Relaxed structures from a DFT study of Br on Se's site in free-standing monolayer 2H-WSe2

They can include metastable forms and reference structures, such as a clean host or a free molecule. Learned potentials proposed many of the starting structures, and made any amorphous part.

A slab (BrSe71W36, charge +2, net moment 1 μB), relaxed in r2SCAN+rVV10:
108
Lattice="19.7951 0 0 -9.8975 17.143 0 0 0 19" pbc="T T F"
Se 3.295 1.916 7.806
Se 6.595 1.905 7.792
Se 9.897 1.908 7.788
Se 13.202 1.907 7.791
Se 16.502 1.913 7.805
Se 1.655 4.75 7.802
Se -1.654 4.751 7.803
Se 4.947 4.763 7.797
Se 8.25 4.763 7.789
Se 11.547 4.76 7.788
Se 14.846 4.762 7.799
Se -3.301 7.613 7.791
Se -0.001 7.608 7.801
Se 3.304 7.615 7.794
Se 6.599 7.616 7.788
Se 9.896 7.621 7.787
Se 13.199 7.618 7.788
Se -4.951 10.476 7.788
Se -1.647 10.472 7.789
Se 1.65 10.47 7.788
Se 4.948 10.477 7.789
Se 8.252 10.476 7.789
Se 11.545 10.474 7.789
Se -6.6 13.335 7.793
Se -3.304 13.332 7.789
Se -0.001 13.335 7.787
Se 3.305 13.334 7.788
Se 6.603 13.332 7.795
Se 9.897 13.335 7.796
Se -8.261 16.188 7.806
Se -4.96 16.198 7.796
Se -1.651 16.194 7.789
Se 1.653 16.19 7.789
Se 4.958 16.198 7.8
Se 8.263 16.19 7.804
Se -0.001 1.905 7.853
W 3.287 0.005 9.471
W 6.596 0 9.459
W 9.9 0.004 9.454
W 13.196 0.005 9.459
W 16.511 0.003 9.472
W 1.674 2.873 9.482
W 4.956 2.862 9.469
W 8.245 2.858 9.456
W 11.55 2.855 9.456
W 14.843 2.857 9.469
W 18.119 2.873 9.482
W -3.299 5.715 9.469
W 0.003 5.698 9.471
W 3.299 5.714 9.469
W 6.601 5.713 9.459
W 9.901 5.717 9.455
W 13.19 5.717 9.459
W -4.948 8.572 9.456
W -1.657 8.569 9.459
W 1.654 8.567 9.46
W 4.955 8.573 9.457
W 8.246 8.571 9.455
W 11.549 8.567 9.455
W -3.299 11.424 9.454
W 0.004 11.429 9.454
W 3.296 11.429 9.455
W 6.601 11.422 9.457
W 9.899 11.429 9.46
W 13.194 11.427 9.457
W -4.949 14.29 9.459
W -1.654 14.286 9.453
W 1.653 14.282 9.454
W 4.952 14.287 9.46
W 8.248 14.283 9.47
W 11.547 14.277 9.469
W 9.898 17.115 9.483
Se 3.322 1.906 11.142
Se 6.607 1.902 11.129
Se 9.896 1.907 11.122
Se 13.19 1.904 11.131
Se 16.475 1.903 11.144
Se -1.658 4.779 11.145
Se 1.66 4.778 11.147
Se 4.957 4.769 11.133
Se 8.254 4.763 11.124
Se 11.544 4.76 11.124
Se 14.836 4.768 11.131
Se -3.305 7.625 11.13
Se -0.002 7.62 11.125
Se 3.307 7.626 11.128
Se 6.601 7.618 11.126
Se 9.897 7.621 11.123
Se 13.197 7.621 11.125
Se -4.95 10.477 11.123
Se -1.646 10.477 11.122
Se 1.649 10.475 11.124
Se 4.947 10.477 11.123
Se 8.25 10.473 11.126
Se 11.547 10.47 11.124
Se -6.591 13.326 11.128
Se -3.299 13.33 11.122
Se -0.001 13.335 11.12
Se 3.3 13.333 11.124
Se 6.594 13.323 11.128
Se 9.897 13.324 11.135
Se -8.238 16.169 11.144
Se -4.949 16.191 11.129
Se -1.647 16.191 11.121
Se 1.648 16.187 11.121
Se 4.947 16.192 11.127
Se 8.241 16.172 11.147
Br -0.001 1.906 11.213

A slab (BrSe71W36, charge +1), relaxed in r2SCAN+rVV10:
108
Lattice="19.7951 0 0 -9.8975 17.143 0 0 0 19" pbc="T T F"
Se 3.294 1.916 7.806
Se 6.596 1.908 7.793
Se 9.898 1.906 7.788
Se 13.199 1.907 7.794
Se 16.501 1.915 7.807
Se -1.656 4.752 7.806
Se 1.657 4.753 7.806
Se 4.949 4.762 7.798
Se 8.248 4.763 7.789
Se 11.548 4.763 7.789
Se 14.846 4.761 7.799
Se -3.3 7.615 7.794
Se 0 7.608 7.8
Se 3.301 7.616 7.794
Se 6.6 7.618 7.789
Se 9.898 7.619 7.788
Se 13.196 7.618 7.789
Se -4.95 10.475 7.789
Se -1.65 10.472 7.789
Se 1.651 10.472 7.79
Se 4.951 10.475 7.79
Se 8.25 10.475 7.789
Se 11.546 10.475 7.789
Se -6.602 13.333 7.793
Se -3.303 13.334 7.789
Se 0 13.333 7.787
Se 3.303 13.334 7.789
Se 6.603 13.333 7.795
Se 9.898 13.333 7.799
Se -8.26 16.189 7.807
Se -4.959 16.196 7.8
Se -1.653 16.192 7.788
Se 1.653 16.192 7.789
Se 4.959 16.195 7.8
Se 8.261 16.189 7.807
Se 0 1.905 7.853
W 3.287 0.007 9.471
W 6.598 0.003 9.458
W 9.897 0 9.453
W 13.198 0.002 9.459
W 16.509 0.006 9.471
W 1.674 2.872 9.481
W 4.954 2.86 9.468
W 8.249 2.86 9.455
W 11.547 2.859 9.455
W 14.842 2.858 9.469
W 18.121 2.871 9.482
W 0 5.7 9.471
W 3.304 5.717 9.469
W 6.602 5.716 9.458
W 9.898 5.715 9.454
W 13.194 5.716 9.458
W 16.492 5.717 9.469
W -1.652 8.569 9.459
W 1.652 8.569 9.459
W 4.952 8.571 9.457
W 8.25 8.571 9.455
W 11.547 8.57 9.454
W 14.844 8.57 9.456
W -3.3 11.428 9.453
W 0 11.427 9.453
W 3.301 11.428 9.455
W 6.601 11.426 9.457
W 9.898 11.424 9.459
W 13.195 11.426 9.456
W -8.247 14.28 9.469
W -4.952 14.285 9.458
W -1.651 14.286 9.452
W 1.651 14.286 9.453
W 4.952 14.284 9.459
W 8.248 14.281 9.47
W 9.898 17.115 9.482
Se 3.321 1.906 11.142
Se 6.609 1.904 11.126
Se 9.898 1.904 11.12
Se 13.186 1.904 11.127
Se 16.475 1.905 11.143
Se -1.661 4.78 11.143
Se 1.661 4.78 11.142
Se 4.96 4.768 11.131
Se 8.252 4.763 11.122
Se 11.544 4.763 11.122
Se 14.836 4.767 11.131
Se -3.304 7.628 11.127
Se 0 7.62 11.126
Se 3.305 7.628 11.127
Se 6.602 7.621 11.123
Se 9.898 7.618 11.12
Se 13.194 7.621 11.123
Se -4.948 10.476 11.12
Se -1.649 10.478 11.12
Se 1.65 10.477 11.121
Se 4.949 10.476 11.121
Se 8.248 10.472 11.123
Se 11.548 10.472 11.123
Se -6.593 13.324 11.127
Se -3.298 13.332 11.12
Se 0 13.333 11.117
Se 3.298 13.333 11.121
Se 6.594 13.324 11.128
Se 9.898 13.321 11.132
Se -8.237 16.171 11.142
Se -4.947 16.19 11.125
Se -1.648 16.189 11.12
Se 1.648 16.189 11.12
Se 4.948 16.189 11.125
Se 8.239 16.171 11.143
Br 0.001 1.905 11.213

A slab (BrSe71W36, net moment 1 μB), relaxed in r2SCAN+rVV10:
108
Lattice="19.7951 0 0 -9.8975 17.143 0 0 0 19" pbc="T T F"
Se 6.592 1.908 7.738
Se 9.898 1.906 7.734
Se 13.204 1.908 7.738
Se 4.945 4.76 7.742
Se 8.246 4.76 7.732
Se 11.549 4.76 7.732
Se 14.851 4.76 7.742
Se -3.296 7.614 7.733
Se 0 7.605 7.742
Se 3.297 7.614 7.733
Se 6.596 7.614 7.727
Se 9.898 7.614 7.723
Se 13.199 7.614 7.726
Se -4.944 10.472 7.721
Se -1.647 10.471 7.727
Se 1.648 10.471 7.727
Se 4.945 10.472 7.721
Se 8.246 10.47 7.714
Se 11.55 10.47 7.714
Se -6.589 13.325 7.71
Se -3.296 13.334 7.722
Se 0 13.334 7.726
Se 3.297 13.334 7.722
Se 6.59 13.324 7.71
Se 9.898 13.328 7.708
Se -8.221 16.171 7.683
Se -4.951 16.2 7.732
Se -1.65 16.194 7.73
Se 1.65 16.194 7.73
Se 4.952 16.2 7.732
Se 8.222 16.171 7.682
Se 0.001 1.906 7.798
Se 3.283 1.926 7.756
Se 16.513 1.926 7.755
Se -1.65 4.745 7.759
Se 1.651 4.745 7.76
W 9.898 17.062 9.309
W 3.286 0.005 9.395
W 6.6 -0.001 9.398
W 9.898 -0.001 9.397
W 13.196 -0.001 9.398
W 16.51 0.004 9.395
W -1.656 2.873 9.447
W 1.657 2.873 9.448
W 4.949 2.861 9.413
W 8.248 2.858 9.399
W 11.548 2.858 9.399
W 14.847 2.861 9.413
W -3.302 5.721 9.41
W 0 5.707 9.421
W 3.303 5.721 9.41
W 6.6 5.716 9.399
W 9.898 5.714 9.394
W 13.196 5.716 9.399
W -4.949 8.572 9.391
W -1.65 8.571 9.398
W 1.651 8.571 9.398
W 4.95 8.572 9.392
W 8.248 8.571 9.386
W 11.548 8.571 9.386
W -6.598 11.426 9.381
W -3.298 11.429 9.388
W 0 11.428 9.391
W 3.299 11.429 9.388
W 6.599 11.426 9.381
W 9.898 11.423 9.375
W -8.238 14.281 9.368
W -4.95 14.282 9.384
W -1.65 14.286 9.391
W 1.651 14.286 9.391
W 4.951 14.282 9.384
W 8.239 14.281 9.368
Se 8.251 10.479 11.046
Se 11.545 10.479 11.046
Se -6.603 13.331 11.046
Se 6.603 13.331 11.046
Se 9.898 13.333 11.029
Se -8.267 16.185 11.038
Se 8.268 16.185 11.038
Se 3.317 1.894 11.083
Se 6.605 1.901 11.067
Se 9.898 1.904 11.062
Se 13.191 1.901 11.067
Se 16.479 1.894 11.082
Se -1.665 4.792 11.091
Se 1.666 4.792 11.091
Se 4.957 4.769 11.074
Se 8.251 4.764 11.062
Se 11.545 4.764 11.062
Se 14.839 4.769 11.073
Se -3.304 7.633 11.066
Se 0 7.628 11.069
Se 3.305 7.633 11.066
Se 6.602 7.625 11.057
Se 9.898 7.623 11.053
Se 13.194 7.625 11.057
Se -4.951 10.48 11.051
Se -1.65 10.481 11.057
Se 1.651 10.481 11.057
Se 4.952 10.48 11.051
Se -3.302 13.334 11.053
Se 0 13.334 11.055
Se 3.303 13.334 11.053
Se -4.957 16.186 11.052
Se -1.649 16.187 11.061
Se 1.65 16.187 11.061
Se 4.957 16.186 11.052
Br 0 2.047 11.317

A slab (BrSe71W36, net moment 1 μB), relaxed in r2SCAN+rVV10:
108
Lattice="19.7951 0 0 -9.8975 17.143 0 0 0 19" pbc="T T F"
Se 6.593 1.905 7.734
Se 9.891 1.904 7.723
Se 13.184 1.901 7.711
Se 16.465 1.892 7.682
Se -1.654 4.795 7.682
Se 4.945 4.76 7.742
Se 8.243 4.762 7.727
Se 11.54 4.763 7.715
Se 14.841 4.765 7.709
Se -3.303 7.632 7.711
Se 0.006 7.612 7.733
Se 3.298 7.611 7.739
Se 6.596 7.618 7.733
Se 9.893 7.621 7.725
Se 13.192 7.624 7.715
Se -4.951 10.482 7.723
Se -1.648 10.478 7.723
Se 1.652 10.474 7.731
Se 4.949 10.476 7.735
Se 8.247 10.479 7.733
Se 11.544 10.48 7.728
Se -6.602 13.338 7.734
Se -3.303 13.337 7.728
Se 0 13.333 7.728
Se 3.302 13.332 7.731
Se 6.605 13.338 7.74
Se 9.897 13.338 7.742
Se -4.961 16.197 7.743
Se -1.655 16.191 7.728
Se 1.648 16.188 7.723
Se 4.958 16.188 7.733
Se 0.001 1.904 7.799
Se 3.285 1.914 7.76
Se 1.659 4.737 7.756
Se -8.263 16.198 7.76
Se 8.274 16.195 7.756
W 18.073 2.899 9.308
W 3.293 0.003 9.422
W 6.598 0.001 9.399
W 9.897 -0.001 9.389
W 13.194 0.003 9.385
W 16.506 0.01 9.395
W 1.668 2.856 9.449
W 4.956 2.857 9.411
W 8.249 2.858 9.392
W 11.545 2.859 9.382
W 14.837 2.851 9.369
W -3.299 5.725 9.369
W -0.003 5.7 9.395
W 3.302 5.712 9.414
W 6.6 5.715 9.4
W 9.897 5.714 9.387
W 13.191 5.717 9.376
W -1.654 8.572 9.385
W 1.649 8.573 9.399
W 4.949 8.57 9.4
W 8.247 8.572 9.395
W 11.546 8.572 9.387
W 14.844 8.573 9.382
W -6.599 11.428 9.393
W -3.299 11.429 9.389
W 0 11.428 9.392
W 3.298 11.429 9.398
W 6.599 11.429 9.4
W 9.898 11.427 9.4
W -8.244 14.28 9.411
W -4.95 14.285 9.399
W -1.651 14.286 9.392
W 1.65 14.286 9.392
W 4.947 14.285 9.399
W 8.251 14.284 9.414
W -9.888 17.127 9.449
Se 13.197 1.91 11.047
Se 16.5 1.925 11.039
Se -1.665 4.747 11.039
Se 11.55 4.763 11.048
Se 14.845 4.762 11.03
Se -3.304 7.616 11.047
Se 13.197 7.616 11.048
Se 3.334 1.904 11.092
Se 6.613 1.903 11.067
Se 9.902 1.905 11.053
Se 1.649 4.783 11.084
Se 4.959 4.765 11.074
Se 8.254 4.762 11.058
Se -0.009 7.614 11.053
Se 3.299 7.626 11.068
Se 6.601 7.62 11.063
Se 9.9 7.617 11.055
Se -4.947 10.472 11.053
Se -1.651 10.473 11.054
Se 1.646 10.478 11.063
Se 4.948 10.477 11.063
Se 8.248 10.473 11.063
Se 11.55 10.47 11.058
Se -6.59 13.322 11.067
Se -3.296 13.33 11.058
Se 0 13.333 11.056
Se 3.296 13.335 11.063
Se 6.592 13.33 11.068
Se 9.899 13.323 11.075
Se -8.229 16.161 11.092
Se -4.941 16.186 11.07
Se -1.645 16.189 11.058
Se 1.651 16.194 11.054
Se 4.949 16.201 11.053
Se 8.23 16.18 11.084
Br 0.125 1.832 11.318

A slab (BrSe71W36, charge -1), relaxed in r2SCAN+rVV10:
108
Lattice="19.7951 0 0 -9.8975 17.143 0 0 0 19" pbc="T T F"
Se 0.001 1.903 7.498
Se 3.247 1.944 7.731
Se 6.588 1.905 7.68
Se 9.898 1.905 7.682
Se 13.208 1.905 7.68
Se 16.549 1.944 7.731
Se -1.657 4.695 7.731
Se 1.658 4.695 7.73
Se 4.96 4.767 7.678
Se 8.25 4.76 7.684
Se 11.546 4.76 7.684
Se 14.836 4.767 7.678
Se -3.294 7.608 7.68
Se 0 7.587 7.683
Se 3.295 7.608 7.68
Se 6.599 7.62 7.685
Se 9.898 7.618 7.683
Se 13.197 7.62 7.684
Se -4.949 10.475 7.682
Se -1.649 10.466 7.684
Se 1.65 10.466 7.684
Se 4.95 10.475 7.682
Se 8.247 10.475 7.685
Se 11.549 10.475 7.685
Se -6.604 13.341 7.681
Se -3.306 13.337 7.684
Se 0 13.332 7.679
Se 3.307 13.337 7.684
Se 6.605 13.341 7.681
Se 9.898 13.321 7.678
Se -8.308 16.216 7.73
Se -4.974 16.205 7.683
Se -1.657 16.193 7.684
Se 1.658 16.193 7.684
Se 4.975 16.205 7.683
Se 8.308 16.216 7.73
W 6.583 0.001 9.348
W 9.898 0.001 9.344
W 13.213 0.001 9.348
W 8.244 2.85 9.347
W 11.552 2.85 9.347
W 6.601 5.715 9.349
W 9.898 5.714 9.348
W 13.195 5.715 9.349
W -4.941 8.57 9.347
W -1.643 8.556 9.348
W 1.644 8.556 9.348
W 4.942 8.57 9.347
W 8.249 8.571 9.348
W 11.547 8.571 9.348
W -6.595 11.434 9.347
W -3.301 11.426 9.345
W 0 11.427 9.344
W 3.302 11.426 9.345
W 6.596 11.434 9.347
W 9.898 11.426 9.349
W -4.958 14.297 9.348
W -1.65 14.285 9.343
W 1.65 14.285 9.343
W 4.959 14.297 9.348
W 3.284 0.008 9.357
W 16.511 0.008 9.357
W 0 0.209 9.366
W -1.466 2.751 9.367
W 1.468 2.751 9.367
W 4.971 2.887 9.354
W 14.825 2.888 9.354
W 0 5.695 9.358
W 3.338 5.716 9.354
W 16.458 5.716 9.354
W 8.265 14.251 9.355
W 11.531 14.251 9.355
Se 3.276 1.926 11.004
Se 6.596 1.901 11.019
Se 9.898 1.903 11.01
Se 13.2 1.901 11.019
Se 16.52 1.926 11.004
Se -1.657 4.729 11.004
Se 1.658 4.729 11.004
Se 4.965 4.769 11.027
Se 8.251 4.759 11.011
Se 11.545 4.759 11.011
Se 14.831 4.77 11.027
Se -3.295 7.616 11.019
Se 0 7.598 11.018
Se 3.296 7.616 11.019
Se 6.599 7.621 11.012
Se 9.898 7.618 11.013
Se 13.197 7.621 11.011
Se -4.947 10.476 11.01
Se -1.648 10.47 11.006
Se 1.649 10.47 11.006
Se 4.948 10.476 11.01
Se 8.246 10.474 11.012
Se 11.55 10.474 11.012
Se -6.598 13.337 11.019
Se -3.302 13.336 11.006
Se 0 13.332 11.008
Se 3.303 13.336 11.006
Se 6.599 13.337 11.019
Se 9.898 13.316 11.028
Se -8.278 16.2 11.004
Se -4.965 16.2 11.018
Se -1.654 16.191 11.005
Se 1.655 16.191 11.005
Se 4.966 16.2 11.018
Se 8.279 16.2 11.004
Br 0 1.904 11.502

A slab (BrSe71W36, charge -1), relaxed in r2SCAN+rVV10:
108
Lattice="19.7951 0 0 -9.8975 17.143 0 0 0 19" pbc="T T F"
Se 0.003 1.902 7.498
Se 3.248 1.944 7.733
Se 6.589 1.905 7.683
Se 9.899 1.905 7.684
Se 13.208 1.905 7.682
Se 16.55 1.944 7.732
Se -1.657 4.696 7.732
Se 1.659 4.696 7.732
Se 4.96 4.767 7.681
Se 8.25 4.76 7.687
Se 11.547 4.76 7.687
Se 14.837 4.767 7.68
Se -3.294 7.609 7.682
Se 0.001 7.588 7.685
Se 3.296 7.608 7.683
Se 6.599 7.62 7.687
Se 9.899 7.618 7.685
Se 13.198 7.62 7.687
Se -4.948 10.475 7.684
Se -1.648 10.467 7.687
Se 1.65 10.467 7.687
Se 4.951 10.475 7.684
Se 8.248 10.475 7.687
Se 11.55 10.475 7.687
Se -6.603 13.342 7.683
Se -3.305 13.337 7.687
Se 0.001 13.333 7.681
Se 3.308 13.337 7.687
Se 6.606 13.342 7.683
Se 9.899 13.321 7.681
Se -8.306 16.216 7.733
Se -4.974 16.205 7.686
Se -1.656 16.194 7.687
Se 1.659 16.194 7.687
Se 4.976 16.205 7.685
Se 8.309 16.216 7.732
W 9.899 0.002 9.347
W 13.214 0.002 9.35
W 8.245 2.851 9.35
W 11.553 2.851 9.349
W -4.94 8.57 9.349
W -1.643 8.556 9.35
W 4.943 8.57 9.35
W -6.594 11.434 9.35
W -3.3 11.427 9.347
W 0.001 11.427 9.346
W 3.302 11.427 9.347
W 6.597 11.434 9.35
W -1.648 14.285 9.346
W 1.651 14.285 9.346
W 3.285 0.008 9.36
W 6.584 0.002 9.35
W 16.513 0.008 9.359
W 0.001 0.209 9.369
W -1.464 2.75 9.366
W 1.468 2.752 9.368
W 4.972 2.888 9.357
W 14.825 2.888 9.356
W 0.001 5.695 9.359
W 3.338 5.716 9.357
W 6.602 5.715 9.352
W 9.899 5.714 9.35
W 13.196 5.715 9.351
W 16.458 5.717 9.356
W 1.645 8.556 9.35
W 8.25 8.571 9.35
W 11.548 8.571 9.35
W 9.899 11.426 9.352
W -4.957 14.297 9.351
W 4.96 14.298 9.35
W 8.266 14.251 9.357
W 11.532 14.251 9.357
Se 3.277 1.927 11.006
Se 6.596 1.902 11.022
Se 9.899 1.903 11.012
Se 13.202 1.902 11.021
Se 16.522 1.927 11.004
Se -1.656 4.728 11.005
Se 1.657 4.73 11.006
Se 4.965 4.77 11.03
Se 8.252 4.759 11.014
Se 11.546 4.759 11.014
Se 14.833 4.77 11.029
Se -3.294 7.616 11.021
Se 0.001 7.598 11.02
Se 3.297 7.616 11.021
Se 6.599 7.622 11.014
Se 9.899 7.618 11.015
Se 13.198 7.622 11.014
Se -4.946 10.476 11.012
Se -1.647 10.47 11.008
Se 1.65 10.47 11.008
Se 4.949 10.476 11.012
Se 8.246 10.474 11.014
Se 11.551 10.474 11.014
Se -6.597 13.337 11.022
Se -3.301 13.336 11.008
Se 0.001 13.333 11.01
Se 3.304 13.336 11.008
Se 6.599 13.337 11.021
Se 9.899 13.316 11.03
Se -8.277 16.199 11.006
Se -4.964 16.2 11.021
Se -1.653 16.191 11.008
Se 1.656 16.191 11.008
Se 4.967 16.2 11.02
Se 8.279 16.2 11.006
Br 0.002 1.902 11.502

A slab (BrSe71W36, charge -1, net moment 2 μB), relaxed in r2SCAN+rVV10:
108
Lattice="19.7951 0 0 -9.8975 17.143 0 0 0 19" pbc="T T F"
Se 0.001 1.884 7.572
Se 6.593 1.903 7.628
Se 9.898 1.904 7.636
Se 13.202 1.903 7.628
Se 4.946 4.759 7.641
Se 8.247 4.757 7.636
Se 11.549 4.757 7.636
Se 14.849 4.76 7.641
Se -3.291 7.61 7.633
Se 0 7.6 7.641
Se 3.292 7.609 7.633
Se 6.596 7.614 7.631
Se 9.898 7.613 7.627
Se 13.2 7.614 7.631
Se -4.944 10.47 7.625
Se -1.647 10.471 7.63
Se 1.648 10.471 7.631
Se 4.945 10.47 7.625
Se 8.245 10.47 7.618
Se 11.55 10.47 7.617
Se -6.591 13.328 7.612
Se -3.298 13.337 7.624
Se 0 13.334 7.627
Se 3.299 13.337 7.624
Se 6.591 13.328 7.612
Se 9.898 13.326 7.604
Se -8.234 16.177 7.583
Se -4.959 16.208 7.629
Se -1.652 16.194 7.632
Se 1.653 16.194 7.632
Se 4.96 16.208 7.629
Se 8.236 16.178 7.583
Se 3.246 1.952 7.687
Se 16.55 1.952 7.687
Se -1.648 4.728 7.673
Se 1.648 4.728 7.674
W 9.899 17.127 9.199
W 3.274 0 9.29
W 6.594 0.004 9.297
W 9.898 -0.002 9.297
W 13.202 0.004 9.297
W 16.522 0.001 9.29
W -1.512 2.839 9.349
W 8.243 2.849 9.3
W 11.553 2.849 9.299
W 4.975 2.865 9.308
W 14.821 2.865 9.308
W 0 5.71 9.322
W 3.314 5.721 9.312
W 6.599 5.713 9.3
W 9.898 5.712 9.296
W 13.197 5.713 9.3
W 16.482 5.721 9.312
W -4.943 8.568 9.293
W -1.648 8.568 9.3
W 1.649 8.568 9.3
W 4.943 8.568 9.294
W 8.249 8.572 9.289
W 11.546 8.572 9.289
W -6.598 11.429 9.282
W -3.3 11.431 9.289
W 0 11.431 9.292
W 3.3 11.431 9.289
W 6.599 11.429 9.282
W 9.898 11.425 9.276
W -8.247 14.281 9.266
W -4.953 14.29 9.284
W -1.649 14.286 9.291
W 1.65 14.286 9.291
W 4.954 14.29 9.284
W 8.247 14.281 9.266
W 1.514 2.837 9.35
Se 16.518 1.918 10.949
Se 8.25 10.481 10.947
Se 11.545 10.481 10.947
Se -6.606 13.339 10.944
Se 6.606 13.339 10.944
Se 9.898 13.335 10.932
Se -8.28 16.198 10.929
Se 8.281 16.198 10.928
Se 3.279 1.917 10.95
Se 6.603 1.895 10.977
Se 9.898 1.902 10.962
Se 13.193 1.895 10.976
Se -1.659 4.783 10.992
Se 1.659 4.783 10.991
Se 4.957 4.763 10.974
Se 8.25 4.76 10.962
Se 11.545 4.76 10.962
Se 14.838 4.763 10.973
Se -3.299 7.627 10.97
Se 0 7.623 10.974
Se 3.299 7.627 10.97
Se 6.601 7.623 10.958
Se 9.898 7.622 10.955
Se 13.195 7.623 10.957
Se -4.951 10.48 10.951
Se -1.65 10.481 10.956
Se 1.651 10.481 10.956
Se 4.952 10.48 10.951
Se -3.305 13.338 10.951
Se 0 13.335 10.956
Se 3.306 13.338 10.952
Se -4.968 16.195 10.951
Se -1.653 16.188 10.959
Se 1.654 16.188 10.959
Se 4.969 16.195 10.951
Br 0.002 2.019 11.428

A slab (BrSe71W36, charge -1), relaxed in HSE06:
108
Lattice="19.7233 0 0 -9.8616 17.0809 0 0 0 19" pbc="T T F"
Se 0 1.899 7.511
Se 3.233 1.938 7.737
Se 6.563 1.9 7.687
Se 9.861 1.899 7.688
Se 13.16 1.9 7.687
Se 16.49 1.938 7.737
Se -1.652 4.678 7.738
Se 1.651 4.678 7.738
Se 8.219 4.744 7.691
Se 11.503 4.744 7.691
Se 4.942 4.752 7.684
Se 14.781 4.752 7.684
Se -3.284 7.581 7.687
Se 0 7.562 7.688
Se 3.283 7.581 7.687
Se 6.574 7.594 7.691
Se 9.861 7.592 7.689
Se 13.149 7.594 7.691
Se -4.932 10.438 7.688
Se -1.644 10.429 7.69
Se 1.643 10.43 7.69
Se 4.932 10.438 7.688
Se 8.216 10.437 7.691
Se 11.507 10.437 7.691
Se -6.582 13.294 7.687
Se -3.295 13.29 7.69
Se 0 13.285 7.684
Se 3.295 13.29 7.69
Se 6.582 13.294 7.687
Se 9.861 13.271 7.684
Se -4.957 16.147 7.688
Se -1.652 16.136 7.69
Se 1.651 16.136 7.69
Se 4.957 16.147 7.688
Se -8.281 16.159 7.738
Se 8.28 16.159 7.738
W 9.861 0.003 9.347
W 8.214 2.842 9.35
W 11.508 2.842 9.35
W -4.925 8.54 9.35
W 4.924 8.54 9.35
W -6.572 11.393 9.35
W -3.29 11.386 9.347
W 0 11.387 9.346
W 3.289 11.386 9.347
W 6.571 11.393 9.35
W -1.644 14.234 9.346
W 1.644 14.234 9.346
W 3.273 0.008 9.36
W 6.558 0.002 9.35
W 13.164 0.002 9.35
W 16.45 0.008 9.36
W -0.001 0.209 9.371
W -1.465 2.743 9.372
W 1.464 2.743 9.372
W 4.951 2.881 9.357
W 14.772 2.881 9.357
W -0.001 5.678 9.36
W 3.326 5.695 9.357
W 6.577 5.696 9.352
W 9.861 5.694 9.35
W 13.145 5.696 9.352
W 16.396 5.695 9.357
W -1.638 8.526 9.35
W 1.637 8.526 9.35
W 8.218 8.54 9.35
W 11.504 8.54 9.35
W 9.861 11.383 9.352
W -4.941 14.247 9.35
W 4.941 14.247 9.35
W 8.237 14.199 9.357
W 11.486 14.199 9.357
Se 3.264 1.919 11.004
Se 6.57 1.897 11.017
Se 9.861 1.897 11.009
Se 13.152 1.897 11.017
Se 16.459 1.918 11.004
Se -1.651 4.715 11.004
Se 1.65 4.714 11.004
Se 8.221 4.743 11.011
Se 11.502 4.743 11.011
Se 4.947 4.755 11.027
Se 14.775 4.755 11.027
Se -3.284 7.589 11.017
Se 0 7.573 11.017
Se 3.284 7.589 11.017
Se 6.574 7.595 11.011
Se 9.861 7.592 11.012
Se 13.149 7.595 11.011
Se -4.93 10.439 11.009
Se -1.643 10.433 11.004
Se 1.642 10.433 11.004
Se 4.93 10.439 11.009
Se 8.214 10.436 11.011
Se 11.508 10.436 11.011
Se -6.576 13.289 11.018
Se -3.292 13.289 11.004
Se 0 13.285 11.006
Se 3.291 13.289 11.004
Se 6.575 13.289 11.018
Se 9.861 13.265 11.027
Se -8.249 16.142 11.004
Se -4.947 16.141 11.017
Se -1.649 16.134 11.004
Se 1.648 16.134 11.004
Se 4.947 16.141 11.017
Se 8.248 16.142 11.004
Br 0.001 1.9 11.489
